Relaxed structures from a DFT study of gaseous RhF4; name: rhodium tetrafluoride

They can include metastable forms and fragments. An ion may have rearranged or come apart. Learned potentials proposed many of the starting structures.

The neutral form of RhF4 (4 F and 1 Rh atoms, quartet), relaxed in ωB97X-D3(BJ):
5
pbc="F F F"
Rh -0.001 -0.001 0.001
F -1.353 0.886 -0.827
F -0.156 1.104 1.435
F 1.347 -0.893 0.831
F 0.164 -1.096 -1.439

The cation of RhF4 (4 F and 1 Rh atoms, charge +1, singlet), relaxed in ωB97X-D3(BJ):
5
pbc="F F F"
Rh -0.007 0.004 -0.002
F -1.718 0.399 0.141
F 0.951 1.483 -0.053
F 0.499 -0.958 1.387
F 0.275 -0.928 -1.472

The anion of RhF4 (4 F and 1 Rh atoms, charge -1, triplet), relaxed in ωB97X-D3(BJ):
5
pbc="F F F"
Rh 0 0.001 0
F -1.416 0.9 -0.88
F -0.07 1.247 1.425
F 1.415 -0.9 0.88
F 0.071 -1.247 -1.425
